Relaxed structures from a DFT study of one H2 molecule in phosphosilicate glass with one P to eight Si (modelled as Si32P4O74)

They can include metastable forms, forms that only their symmetry keeps from distorting, and reference structures, such as a clean host or a free molecule. Many lattices were held, and may come from another functional. Learned potentials proposed many of the starting structures, and made any amorphous part.

A cell of the film with one added H2 (2 H, 74 O, 4 P and 32 Si atoms), relaxed in r2SCAN+rVV10:
112
Lattice="12.1253 0.0608 -0.2685 0.059 11.2453 0.1404 -0.2671 0.1407 11.6367" pbc="T T T"
O 2.447 4.011 0.035
O 11.203 3.582 0.054
Si 11.025 7.205 0.074
O 3.049 10.434 0.198
Si 6.444 7.992 0.313
O 5.035 8.78 0.306
Si 9.08 9.663 0.309
O 5.423 0.089 0.639
O 7.144 2.048 0.556
O 7.636 9.027 0.667
Si 3.516 3.103 0.818
Si 4.431 10.125 0.952
O 0.871 0.192 1.253
O 6.31 6.787 1.371
O 11.005 6.74 1.633
O 9.654 10.386 1.613
O 2.765 1.955 1.661
O 4.315 4.048 1.854
Si 7.608 2.327 2.096
O 8.491 3.687 2.283
Si 1.547 1.16 2.361
O 4.228 9.909 2.529
O 1.695 6.449 2.567
H 0.933 8.7 2.585
O 8.529 1.166 2.713
H 0.439 9.256 2.659
O 0.396 2.122 2.934
O 6.239 2.575 2.96
Si 5.993 6.739 2.956
P 10.546 6.941 3.103
Si 9.191 10.916 3.065
Si 5.232 3.831 3.154
O 6.049 5.202 3.417
O 9.488 5.843 3.365
O 4.582 7.444 3.387
O 10.096 8.267 3.472
O 2.193 0.34 3.575
Si 9.224 4.246 3.606
O 7.178 7.55 3.684
O 7.949 10.11 3.682
O 10.672 3.598 3.845
P 1.167 5.931 3.81
O 1.085 4.392 3.944
O 11.821 6.474 3.937
Si 4.352 8.996 3.852
O 10.471 10.911 4.043
Si 0.083 3.107 4.148
O 4.289 3.593 4.447
Si 7.218 8.951 4.491
O 3.032 9.284 4.741
O 5.668 9.412 4.716
O 8.319 4.015 4.922
Si 2.239 10.676 5.037
O 1.999 6.405 5.068
Si 11.253 10.617 5.42
O 0.717 10.373 5.452
O 0.435 2.425 5.562
O 7.962 8.662 5.879
Si 4.504 3.884 6.019
O 2.956 0.237 6.062
O 10.886 0.686 6.177
O 6.041 4.264 6.314
Si 7.646 4.483 6.323
O 10.799 9.334 6.297
O 3.609 5.183 6.487
P 2.159 5.774 6.525
O 8.042 6.034 6.527
Si 11.737 1.984 6.595
O 3.975 2.6 6.805
O 1.082 4.871 6.896
Si 8.01 7.56 7.048
O 10.713 3.099 7.146
Si 3.798 1.037 7.165
O 5.252 0.394 7.388
O 2.298 7.06 7.393
O 8.191 3.574 7.553
Si 10.477 9.024 7.849
O 6.671 7.746 7.9
O 9.314 7.903 7.935
O 0.601 1.47 8.037
Si 9.557 3.103 8.271
O 7.681 11.243 8.383
O 3.061 0.961 8.607
O 10.119 10.399 8.61
O 11.732 8.425 8.666
O 4.337 7.579 8.887
Si 6.143 11.268 8.857
O 9.452 1.681 9.027
Si 2.802 7.216 8.959
Si 1.759 1.77 9.103
Si 5.79 8.186 9.147
O 2.041 3.348 9.18
Si 9.035 11.383 9.248
O 9.932 4.227 9.382
O 5.712 9.79 9.353
O 2.544 5.825 9.701
O 2.03 8.39 9.73
O 5.916 1.114 9.911
Si 1.709 4.549 10.19
O 0.113 4.908 10.156
Si 0.521 8.642 10.231
O 6.426 7.523 10.479
O 1.348 1.286 10.577
P 10.855 4.639 10.564
O 0.39 10.142 10.8
O 8.723 10.905 10.764
O 10.24 6.051 10.876
Si 5.58 1.539 11.438
O 4.325 2.576 11.432
O 0.11 7.641 11.448
O 9.776 8.586 11.464
Si 1.311 11.191 11.606

A cell of the film with one added H2 (2 H, 74 O, 4 P and 32 Si atoms), relaxed in r2SCAN+rVV10:
112
Lattice="12.1253 0.0608 -0.2685 0.059 11.2453 0.1404 -0.2671 0.1407 11.6367" pbc="T T T"
O 11.207 3.574 0.061
O 2.448 4.02 0.054
Si 11.033 7.208 0.07
O 3.082 10.449 0.154
Si 6.456 7.982 0.322
O 5.05 8.774 0.325
Si 9.091 9.664 0.3
O 7.145 2.067 0.547
O 5.441 0.091 0.649
O 7.651 9.018 0.658
Si 3.516 3.103 0.827
Si 4.442 10.129 0.946
O 0.919 0.129 1.291
O 6.329 6.783 1.387
O 11.026 6.769 1.636
O 9.666 10.386 1.605
O 2.765 1.947 1.657
O 4.313 4.045 1.865
Si 7.613 2.339 2.086
O 8.495 3.698 2.277
Si 1.564 1.145 2.376
O 4.198 9.919 2.517
O 1.687 6.503 2.577
O 8.528 1.169 2.692
O 0.399 2.106 2.927
O 6.248 2.582 2.958
Si 5.994 6.741 2.969
P 10.56 6.953 3.106
Si 9.189 10.919 3.051
Si 5.233 3.828 3.164
O 9.494 5.858 3.346
O 6.037 5.205 3.435
O 4.583 7.456 3.379
O 10.122 8.281 3.485
O 2.228 0.376 3.613
Si 9.233 4.262 3.596
O 7.174 7.546 3.71
O 7.946 10.102 3.65
O 10.68 3.61 3.825
P 1.171 5.942 3.805
Si 4.345 9.007 3.84
O 1.093 4.397 3.903
O 11.823 6.466 3.946
O 10.454 10.929 4.045
Si 0.091 3.112 4.129
O 4.292 3.569 4.454
Si 7.212 8.965 4.487
O 3.032 9.288 4.741
O 5.663 9.434 4.696
O 8.331 4.039 4.916
O 2.008 6.387 5.071
Si 2.24 10.677 5.051
H 7.513 1.332 5.229
O 0.708 10.363 5.415
Si 11.251 10.624 5.409
O 0.439 2.443 5.551
H 7.34 0.997 5.872
O 7.95 8.696 5.884
Si 4.511 3.862 6.026
O 2.927 0.214 6.11
O 10.911 0.692 6.174
O 6.045 4.257 6.311
Si 7.647 4.5 6.314
O 10.798 9.343 6.288
O 3.609 5.158 6.494
P 2.162 5.755 6.527
O 8.021 6.058 6.51
Si 11.748 2 6.588
O 3.989 2.576 6.816
O 1.081 4.856 6.897
Si 8.006 7.58 7.042
O 10.713 3.105 7.138
Si 3.786 1.02 7.194
O 5.231 0.354 7.414
O 2.304 7.042 7.393
O 8.2 3.608 7.552
Si 10.478 9.033 7.84
O 6.68 7.767 7.913
O 9.32 7.907 7.921
O 0.609 1.496 8.038
Si 9.559 3.113 8.264
O 7.668 11.23 8.391
O 3.056 0.966 8.64
O 10.115 10.407 8.6
O 11.734 8.438 8.658
O 4.342 7.574 8.884
Si 6.135 11.252 8.88
O 9.435 1.687 9.011
Si 2.806 7.213 8.958
Si 1.751 1.778 9.125
O 2.047 3.353 9.204
Si 5.792 8.179 9.162
Si 9.03 11.387 9.242
O 9.943 4.223 9.387
O 5.714 9.78 9.397
O 2.547 5.83 9.716
O 2.034 8.394 9.715
O 5.912 1.116 9.916
Si 1.712 4.557 10.209
O 0.116 4.913 10.171
Si 0.526 8.644 10.222
O 6.42 7.5 10.49
O 1.32 1.293 10.595
P 10.858 4.635 10.574
O 0.401 10.139 10.805
O 8.73 10.912 10.762
O 10.239 6.044 10.892
Si 5.581 1.545 11.442
O 4.322 2.576 11.438
O 0.116 7.637 11.433
O 9.788 8.59 11.448
Si 1.327 11.184 11.612

A cell of the film with one added H2 (2 H, 74 O, 4 P and 32 Si atoms), relaxed in r2SCAN+rVV10:
112
Lattice="12.1253 0.0608 -0.2685 0.059 11.2453 0.1404 -0.2671 0.1407 11.6367" pbc="T T T"
O 11.203 3.573 0.039
O 2.441 4.022 0.046
Si 11.022 7.207 0.072
O 3.073 10.451 0.156
Si 6.447 7.988 0.308
O 5.039 8.777 0.308
Si 9.079 9.666 0.301
O 7.137 2.07 0.549
O 5.441 0.09 0.631
O 7.638 9.022 0.659
Si 3.509 3.105 0.82
Si 4.439 10.132 0.936
O 0.908 0.139 1.282
O 6.315 6.778 1.362
O 11.008 6.753 1.635
O 9.65 10.393 1.605
O 2.757 1.955 1.658
O 4.313 4.049 1.853
Si 7.605 2.341 2.088
O 8.487 3.701 2.276
Si 1.555 1.15 2.371
O 4.208 9.923 2.511
O 1.675 6.507 2.574
O 8.524 1.176 2.698
O 0.391 2.111 2.923
Si 5.989 6.742 2.946
O 6.239 2.583 2.96
P 10.547 6.951 3.105
Si 9.184 10.926 3.054
Si 5.227 3.834 3.155
O 6.038 5.209 3.421
O 9.482 5.859 3.36
O 4.578 7.455 3.363
O 10.111 8.282 3.472
O 2.216 0.374 3.606
Si 9.224 4.259 3.598
O 7.173 7.556 3.673
O 7.941 10.116 3.666
O 10.673 3.611 3.825
P 1.161 5.947 3.803
Si 4.344 9.005 3.831
O 1.084 4.402 3.902
O 11.813 6.47 3.945
O 10.453 10.927 4.043
Si 0.084 3.115 4.126
O 4.283 3.587 4.444
Si 7.209 8.959 4.477
O 3.028 9.287 4.727
O 5.659 9.422 4.695
O 8.32 4.025 4.916
Si 2.236 10.675 5.043
O 1.999 6.394 5.068
O 0.707 10.357 5.415
Si 11.249 10.62 5.408
O 0.436 2.443 5.546
O 7.952 8.669 5.866
Si 4.499 3.871 6.018
O 2.929 0.21 6.101
O 10.909 0.689 6.171
O 6.038 4.246 6.31
Si 7.64 4.485 6.316
O 10.793 9.34 6.289
O 3.607 5.172 6.489
P 2.157 5.763 6.524
O 8.021 6.04 6.521
Si 11.747 1.997 6.583
O 3.962 2.586 6.8
O 1.081 4.859 6.895
Si 8 7.568 7.038
O 10.712 3.103 7.133
Si 3.782 1.028 7.182
O 5.239 0.386 7.394
O 2.296 7.049 7.391
O 8.194 3.579 7.543
Si 10.47 9.03 7.84
O 6.665 7.764 7.894
O 9.307 7.908 7.92
O 0.61 1.494 8.031
Si 9.56 3.109 8.261
O 7.676 11.256 8.377
O 3.058 0.968 8.631
O 10.112 10.406 8.599
O 11.721 8.432 8.663
O 4.332 7.596 8.882
Si 6.141 11.274 8.859
O 9.452 1.689 9.022
Si 2.8 7.218 8.956
Si 1.752 1.779 9.118
Si 5.787 8.194 9.145
O 2.044 3.355 9.196
Si 9.031 11.391 9.241
O 9.938 4.237 9.369
H 6.04 4.278 9.358
O 5.72 9.797 9.368
O 2.552 5.831 9.709
O 2.022 8.392 9.719
O 5.914 1.129 9.905
H 6.074 4.8 9.889
Si 1.71 4.56 10.2
O 0.115 4.923 10.158
Si 0.515 8.644 10.225
O 6.422 7.518 10.472
O 1.32 1.294 10.588
P 10.855 4.642 10.557
O 0.393 10.143 10.801
O 8.72 10.908 10.756
O 10.235 6.049 10.882
Si 5.577 1.55 11.433
O 4.311 2.571 11.433
O 0.106 7.643 11.442
O 9.776 8.59 11.457
Si 1.32 11.187 11.607

A cell of the film with one added H2 (2 H, 74 O, 4 P and 32 Si atoms), relaxed in r2SCAN+rVV10:
112
Lattice="12.1253 0.0608 -0.2685 0.059 11.2453 0.1404 -0.2671 0.1407 11.6367" pbc="T T T"
O 11.248 3.579 0.077
O 2.485 4.029 0.081
Si 11.063 7.208 0.108
O 3.112 10.453 0.191
Si 6.483 7.982 0.34
O 5.075 8.772 0.344
Si 9.115 9.665 0.335
O 7.173 2.074 0.588
O 5.484 0.085 0.66
O 7.677 9.014 0.691
Si 3.547 3.108 0.856
Si 4.479 10.131 0.969
O 0.947 0.139 1.317
O 6.35 6.772 1.393
O 9.684 10.396 1.637
O 2.792 1.961 1.693
O 11.046 6.751 1.669
O 4.352 4.05 1.888
Si 7.641 2.345 2.127
O 8.52 3.706 2.316
Si 1.593 1.152 2.406
O 4.25 9.925 2.545
O 1.714 6.512 2.609
O 8.562 1.181 2.734
O 0.427 2.109 2.961
O 6.275 2.585 3
Si 6.026 6.742 2.978
P 10.586 6.953 3.139
Si 9.219 10.929 3.087
Si 5.263 3.836 3.193
O 9.52 5.863 3.399
O 4.615 7.455 3.394
O 6.075 5.21 3.458
O 10.152 8.286 3.503
O 2.258 0.376 3.639
Si 9.261 4.263 3.637
O 7.21 7.558 3.699
O 7.974 10.12 3.695
P 1.2 5.949 3.836
O 10.71 3.613 3.858
O 1.121 4.404 3.932
Si 4.383 9.004 3.864
O 11.852 6.473 3.98
O 10.487 10.928 4.078
Si 0.121 3.118 4.161
O 4.313 3.591 4.479
Si 7.247 8.96 4.506
O 5.697 9.419 4.73
O 3.066 9.287 4.759
O 8.363 4.03 4.958
O 2.039 6.392 5.102
Si 2.274 10.674 5.074
O 0.744 10.357 5.442
Si 11.287 10.621 5.44
O 0.472 2.449 5.582
O 7.997 8.67 5.892
O 2.963 0.208 6.135
Si 4.532 3.871 6.053
O 10.951 0.689 6.206
O 6.073 4.241 6.337
O 10.835 9.341 6.324
Si 7.674 4.489 6.354
O 3.642 5.171 6.529
Si 11.782 2.002 6.618
P 2.193 5.764 6.56
O 8.044 6.045 6.561
O 3.997 2.585 6.833
O 1.114 4.863 6.931
Si 8.036 7.575 7.07
Si 3.817 1.027 7.216
O 10.739 3.103 7.162
O 5.273 0.385 7.431
O 2.33 7.053 7.424
O 8.226 3.587 7.587
O 6.703 7.79 7.924
Si 10.508 9.032 7.875
O 9.346 7.909 7.952
O 0.642 1.507 8.072
Si 9.594 3.111 8.297
O 7.71 11.255 8.411
O 10.148 10.407 8.632
O 3.09 0.967 8.664
O 11.758 8.433 8.7
O 4.369 7.605 8.906
Si 6.177 11.279 8.896
Si 2.838 7.224 8.987
O 9.484 1.69 9.057
Si 1.79 1.784 9.154
O 2.091 3.359 9.233
H 5.813 4.173 9.246
Si 5.822 8.205 9.178
Si 9.066 11.391 9.275
O 9.982 4.235 9.405
O 5.753 9.806 9.415
H 5.723 4.79 9.655
O 2.594 5.837 9.742
O 2.06 8.396 9.752
O 5.954 1.139 9.938
Si 1.754 4.565 10.233
O 0.158 4.925 10.191
Si 0.553 8.648 10.26
O 6.452 7.516 10.501
O 1.36 1.299 10.625
P 10.9 4.644 10.592
O 0.433 10.147 10.834
O 8.753 10.906 10.789
O 10.279 6.052 10.914
Si 5.616 1.551 11.469
O 4.348 2.568 11.471
O 0.147 7.648 11.479
O 9.817 8.591 11.492
Si 1.359 11.19 11.642

A cell of the film with one added H2 (2 H, 74 O, 4 P and 32 Si atoms), relaxed in r2SCAN+rVV10:
112
Lattice="12.1253 0.0608 -0.2685 0.059 11.2453 0.1404 -0.2671 0.1407 11.6367" pbc="T T T"
O 10.916 3.26 -0.144
O 2.412 3.931 0.058
Si 10.939 7.167 0.07
O 3.012 10.403 0.16
Si 6.427 7.993 0.325
O 5.009 8.764 0.277
Si 9.063 9.628 0.267
O 7.119 2.004 0.519
O 7.596 9.062 0.65
O 5.367 0.066 0.68
Si 3.515 3.036 0.806
Si 4.377 10.09 0.942
O 0.863 0.141 1.293
O 6.302 6.821 1.416
H 0.015 4.391 1.492
O 2.797 1.866 1.647
H 0.531 4.928 1.553
O 9.691 10.235 1.61
O 10.999 7.031 1.686
O 4.32 3.983 1.834
Si 7.619 2.267 2.049
O 8.521 3.613 2.229
Si 1.556 1.13 2.373
O 4.122 9.836 2.503
O 8.535 1.079 2.616
O 1.677 6.545 2.656
O 0.455 2.169 2.918
O 6.269 2.539 2.941
Si 5.974 6.722 2.995
Si 9.202 10.841 3.03
Si 5.244 3.782 3.134
P 10.501 6.974 3.149
O 9.478 5.815 3.198
O 6.035 5.168 3.391
O 4.558 7.412 3.436
Si 9.239 4.231 3.532
O 2.169 0.328 3.612
O 10.007 8.216 3.705
O 7.957 10.068 3.685
O 10.699 3.619 3.806
O 7.149 7.51 3.764
P 1.141 5.973 3.872
Si 4.307 8.975 3.854
O 1.122 4.428 4.013
O 11.764 6.434 3.953
O 10.486 10.888 4.002
Si 0.114 3.132 4.148
O 4.301 3.535 4.427
Si 7.184 8.948 4.51
O 5.637 9.445 4.661
O 8.324 4.039 4.848
O 3.014 9.28 4.779
O 1.927 6.464 5.149
Si 2.217 10.669 5.076
Si 11.223 10.615 5.407
O 0.694 10.356 5.485
O 0.428 2.425 5.558
O 7.845 8.701 5.949
Si 4.508 3.877 5.992
O 2.922 0.252 6.091
O 10.837 0.705 6.127
O 6.036 4.322 6.248
Si 7.647 4.508 6.247
O 10.73 9.356 6.293
O 3.582 5.161 6.44
O 8.095 6.045 6.473
Si 11.714 1.975 6.578
P 2.143 5.764 6.564
O 4.023 2.597 6.818
O 1.074 4.858 6.947
O 10.713 3.101 7.149
Si 7.969 7.545 7.061
Si 3.786 1.041 7.186
O 5.217 0.344 7.401
O 8.162 3.557 7.455
O 2.322 7.028 7.453
Si 10.429 9.056 7.848
O 6.617 7.567 7.923
O 0.568 1.407 8.01
O 9.248 7.951 7.962
Si 9.51 3.127 8.223
O 7.665 11.209 8.392
O 3.039 0.99 8.623
O 11.701 8.442 8.627
O 10.12 10.442 8.614
Si 6.124 11.189 8.848
O 9.387 1.721 9.009
Si 2.759 7.168 9.036
O 4.309 7.469 9.024
Si 8.957 0.164 9.112
Si 1.692 1.733 9.106
O 1.915 3.319 9.201
Si 5.776 8.08 9.173
O 9.825 4.333 9.282
O 5.714 9.692 9.298
O 2.406 5.794 9.769
O 1.983 8.369 9.759
O 5.876 1.003 9.925
Si 1.603 4.494 10.244
Si 0.457 8.604 10.223
O 0.003 4.823 10.286
O 6.447 7.48 10.517
O 1.265 1.222 10.566
P 10.699 4.519 10.562
O 8.736 10.93 10.779
O 0.317 10.074 10.866
O 10.145 5.891 11.102
O 9.671 8.513 11.336
Si 5.548 1.479 11.433
O 4.307 2.532 11.391
O 0.007 7.544 11.372
Si 1.258 11.142 11.622

A cell of the film with one added H2 (2 H, 74 O, 4 P and 32 Si atoms), relaxed in r2SCAN+rVV10:
112
Lattice="12.1253 0.0608 -0.2685 0.059 11.2453 0.1404 -0.2671 0.1407 11.6367" pbc="T T T"
O 2.485 4.087 0.027
O 11.42 3.804 0.12
Si 11.044 7.259 0.09
O 3.093 10.5 0.202
Si 6.418 7.981 0.323
O 5.025 8.794 0.345
Si 9.056 9.678 0.319
H 10.384 1.97 0.445
H 10.102 1.279 0.465
O 5.471 0.11 0.647
O 7.151 2.1 0.58
O 7.631 8.995 0.657
Si 3.51 3.153 0.836
Si 4.46 10.163 0.973
O 0.914 0.16 1.305
O 6.29 6.775 1.382
O 10.977 6.739 1.631
O 9.598 10.41 1.631
O 2.724 2.016 1.659
O 4.297 4.082 1.893
Si 7.601 2.363 2.126
O 8.486 3.719 2.326
Si 1.553 1.183 2.389
O 1.677 6.507 2.564
O 4.256 9.962 2.553
O 8.498 1.194 2.757
O 0.372 2.11 2.96
O 6.226 2.606 2.98
Si 5.976 6.756 2.969
P 10.545 6.959 3.11
Si 9.154 10.941 3.088
Si 5.218 3.855 3.189
O 9.483 5.873 3.404
O 4.569 7.477 3.383
O 6.029 5.228 3.462
O 10.119 8.297 3.463
O 2.25 0.418 3.613
Si 9.223 4.274 3.65
O 7.166 7.57 3.685
O 7.909 10.129 3.688
P 1.166 5.954 3.797
O 10.673 3.625 3.869
O 1.084 4.41 3.907
O 11.821 6.485 3.94
Si 4.35 9.024 3.864
O 10.426 10.932 4.073
Si 0.084 3.129 4.156
O 4.287 3.6 4.486
Si 7.206 8.962 4.506
O 3.022 9.318 4.738
O 5.656 9.408 4.759
O 8.327 4.037 4.974
Si 2.243 10.714 5.048
O 2.011 6.402 5.058
O 0.706 10.412 5.398
Si 11.252 10.649 5.424
O 0.448 2.465 5.578
O 7.991 8.675 5.872
O 2.93 0.234 6.118
Si 4.503 3.887 6.059
O 10.91 0.717 6.19
O 10.836 9.364 6.318
O 6.045 4.242 6.367
Si 7.647 4.5 6.374
O 3.615 5.2 6.511
P 2.16 5.786 6.522
Si 11.753 2.02 6.611
O 8.003 6.062 6.558
O 3.954 2.607 6.839
O 1.085 4.88 6.892
Si 8.031 7.592 7.06
Si 3.78 1.044 7.208
O 10.721 3.129 7.162
O 5.235 0.402 7.424
O 2.278 7.083 7.379
O 8.223 3.635 7.624
O 6.722 7.846 7.934
O 9.359 7.901 7.921
Si 10.501 9.044 7.865
O 0.606 1.513 8.068
Si 9.593 3.13 8.314
O 7.68 11.306 8.386
O 10.105 10.409 8.622
O 3.052 0.971 8.655
O 11.747 8.457 8.703
O 4.34 7.701 8.787
Si 2.829 7.259 8.927
Si 6.151 11.317 8.888
O 9.476 1.697 9.049
Si 8.973 0.161 9.119
Si 1.759 1.803 9.142
O 2.071 3.376 9.192
Si 5.793 8.248 9.154
O 5.752 9.844 9.428
O 10.026 4.205 9.455
O 2.666 5.847 9.662
O 2.047 8.39 9.746
O 5.923 1.181 9.926
O 0.192 5.031 10.09
Si 1.778 4.612 10.17
Si 0.548 8.677 10.257
O 6.349 7.509 10.482
O 1.338 1.343 10.623
P 10.968 4.752 10.559
O 10.29 6.147 10.807
O 0.439 10.188 10.797
O 8.689 10.913 10.767
Si 5.592 1.582 11.461
O 4.326 2.602 11.473
O 0.139 7.714 11.505
O 9.797 8.638 11.482
Si 1.342 11.229 11.632

A cell of the film with one added H2 (2 H, 74 O, 4 P and 32 Si atoms), relaxed in r2SCAN+rVV10:
112
Lattice="12.0731 -0.0934 -0.0073 -0.094 11.4388 0.0469 -0.0072 0.0464 11.8446" pbc="T T T"
O 0.379 0.659 0.133
O 3.024 1.067 0.099
Si 4.087 5.949 0.178
O 5.567 1.668 0.293
O 1.316 3.09 0.348
Si 8.555 10.188 0.417
O 9.925 11.027 0.365
Si 7.139 1.417 0.463
O 7.604 4.84 0.47
O 7.324 11.239 0.558
Si 1.599 1.528 0.67
Si 1.441 4.63 0.744
O 4.017 9.885 0.745
O 9.983 2.746 0.807
P 6.948 6.099 0.789
O 3.001 5.021 0.922
H 10.087 5.969 1.026
O 5.42 6.004 1.129
H 10.518 6.578 1.062
O 8.594 9.236 1.731
O 7.631 2.18 1.819
O 6.04 8.849 2.046
O 7.573 6.806 2.051
Si 9.143 2.638 2.2
O 0.685 4.837 2.185
Si 4.647 9.62 2.186
O 1.59 1.275 2.257
O 0.715 7.403 2.378
Si 7.491 8.375 2.532
O 9.377 4.021 3.03
O 4.89 11.041 2.953
P 0.557 6.131 3.064
O 3.664 8.701 3.104
O 9.641 1.467 3.19
Si 1.111 0.37 3.482
O 1.792 10.413 3.602
O 11.528 11.325 3.571
O 11.237 5.842 3.755
O 7.687 8.541 4.128
Si 10.26 0.404 4.212
Si 10.302 4.584 4.228
O 1.64 5.859 4.181
Si 2.794 9.386 4.296
O 9.145 10.644 4.576
Si 5.036 11.155 4.566
O 1.512 1.307 4.733
O 11.318 3.454 4.81
O 4.794 1.261 4.948
O 6.528 10.768 5.004
Si 7.861 9.844 5.11
O 2.006 8.29 5.186
O 3.881 10.207 5.213
O 3.999 6.65 5.343
Si 2.367 6.72 5.354
O 9.368 5.077 5.459
O 10.605 1.085 5.647
Si 11.188 2.51 6.134
O 5.082 3.368 6.157
Si 1.681 1.416 6.305
P 4.667 1.882 6.38
O 6.085 5.699 6.618
Si 4.982 6.869 6.628
O 3.139 2.01 6.666
O 1.839 6.072 6.744
O 5.784 8.25 6.7
O 8.023 9.438 6.679
O 7.621 3.609 6.833
O 0.542 2.395 6.877
Si 9.054 4.351 6.881
O 1.459 11.32 6.924
Si 6.149 4.172 7.114
O 10.183 3.226 7.167
O 5.42 1.202 7.425
Si 6.847 8.965 7.704
O 4.03 6.832 7.945
O 9.053 5.409 8.089
Si 2.659 5.985 8.145
O 3.474 10.538 8.078
P 1.987 10.925 8.344
O 6.091 10.182 8.444
O 3.107 4.479 8.538
O 5.724 4.074 8.663
O 1.237 9.583 8.662
O 7.392 7.988 8.883
Si 4.698 10.467 9.184
O 1.899 0.538 9.3
O 11.369 5.626 9.306
O 1.799 6.613 9.333
Si 4.362 4.157 9.535
Si 9.779 5.428 9.535
O 4.827 0.291 10.108
O 4.295 9.179 10.096
Si 0.429 6.467 10.171
Si 0.597 9.421 10.192
O 4.051 2.794 10.277
O 9.59 4.027 10.294
O 9.198 6.728 10.308
O 11.494 10.421 10.258
O 10.511 1.52 10.409
Si 8.013 7.818 10.37
O 11.998 7.885 10.417
O 4.506 5.37 10.6
O 8.426 9.275 10.944
Si 4.343 1.452 11.106
O 8.001 2.054 11.064
Si 9.517 2.634 11.084
Si 11.14 0.217 11.153
O 1.863 9.517 11.196
Si 3.384 9.01 11.421
O 0.723 5.627 11.509
O 6.932 7.221 11.468
O 3.449 7.46 11.853

A cell of the film with one added H2 (2 H, 74 O, 4 P and 32 Si atoms), relaxed in r2SCAN+rVV10:
112
Lattice="12.0731 -0.0934 -0.0073 -0.094 11.4388 0.0469 -0.0072 0.0464 11.8446" pbc="T T T"
O 0.376 0.658 0.143
O 3.021 1.065 0.096
Si 4.087 5.947 0.178
O 5.563 1.668 0.292
O 1.314 3.091 0.346
Si 8.551 10.188 0.417
O 9.919 11.028 0.366
Si 7.134 1.415 0.464
O 7.594 4.831 0.464
O 7.317 11.236 0.557
Si 1.599 1.529 0.671
Si 1.434 4.631 0.749
O 4.026 9.879 0.745
O 9.976 2.743 0.814
P 6.948 6.093 0.787
O 2.994 5.023 0.916
O 5.42 6.005 1.133
O 8.59 9.238 1.731
O 7.623 2.173 1.823
O 7.588 6.801 2.042
O 6.038 8.832 2.058
Si 9.133 2.635 2.205
O 0.688 4.831 2.196
Si 4.649 9.611 2.19
O 1.596 1.282 2.26
O 0.72 7.398 2.37
Si 7.496 8.369 2.533
O 9.357 4.018 3.038
O 4.897 11.031 2.957
P 0.547 6.132 3.063
O 3.656 8.698 3.103
O 9.633 1.466 3.197
Si 1.115 0.379 3.484
O 1.794 10.42 3.605
O 11.532 11.338 3.577
O 11.211 5.85 3.723
O 7.702 8.537 4.128
Si 10.263 0.411 4.22
Si 10.289 4.592 4.225
O 1.608 5.863 4.202
Si 2.791 9.386 4.298
O 9.155 10.646 4.593
Si 5.043 11.145 4.569
O 1.523 1.313 4.735
O 11.316 3.471 4.805
O 4.802 1.25 4.953
O 6.534 10.757 5.009
Si 7.871 9.836 5.115
O 1.996 8.297 5.189
O 3.884 10.199 5.215
Si 2.349 6.727 5.365
O 3.982 6.651 5.352
O 9.368 5.091 5.464
O 10.614 1.101 5.65
Si 11.196 2.528 6.132
O 5.091 3.359 6.156
Si 1.687 1.424 6.307
P 4.677 1.874 6.383
O 6.074 5.697 6.616
Si 4.972 6.868 6.631
O 3.151 2.001 6.675
O 5.783 8.244 6.703
O 8.027 9.419 6.681
O 7.627 3.618 6.836
O 1.826 6.086 6.761
O 0.554 2.413 6.87
Si 9.059 4.363 6.886
O 1.454 11.329 6.93
Si 6.151 4.171 7.114
O 10.196 3.246 7.168
O 5.435 1.198 7.429
Si 6.851 8.953 7.707
H 8.042 0.844 8.022
O 4.026 6.834 7.953
H 8.785 0.779 8.052
O 9.05 5.417 8.099
O 3.474 10.544 8.076
Si 2.656 5.986 8.156
P 1.987 10.93 8.347
O 6.091 10.169 8.447
O 3.109 4.479 8.535
O 5.725 4.071 8.662
O 1.24 9.587 8.666
O 7.402 7.977 8.885
Si 4.697 10.462 9.183
O 1.903 0.54 9.306
O 11.369 5.627 9.309
O 1.804 6.6 9.358
Si 4.363 4.154 9.534
Si 9.78 5.428 9.544
O 4.83 0.285 10.109
O 4.287 9.175 10.093
Si 0.425 6.468 10.182
Si 0.598 9.424 10.197
O 4.05 2.788 10.27
O 9.591 4.024 10.296
O 9.206 6.723 10.336
O 11.496 10.425 10.261
O 10.514 1.523 10.416
Si 8.016 7.814 10.376
O 11.998 7.889 10.414
O 4.508 5.363 10.603
O 8.423 9.274 10.945
Si 4.341 1.448 11.103
O 7.999 2.051 11.067
Si 9.514 2.633 11.089
Si 11.139 0.218 11.159
O 1.862 9.518 11.203
Si 3.383 9.008 11.423
O 0.693 5.631 11.529
O 6.928 7.217 11.467
O 3.45 7.458 11.852
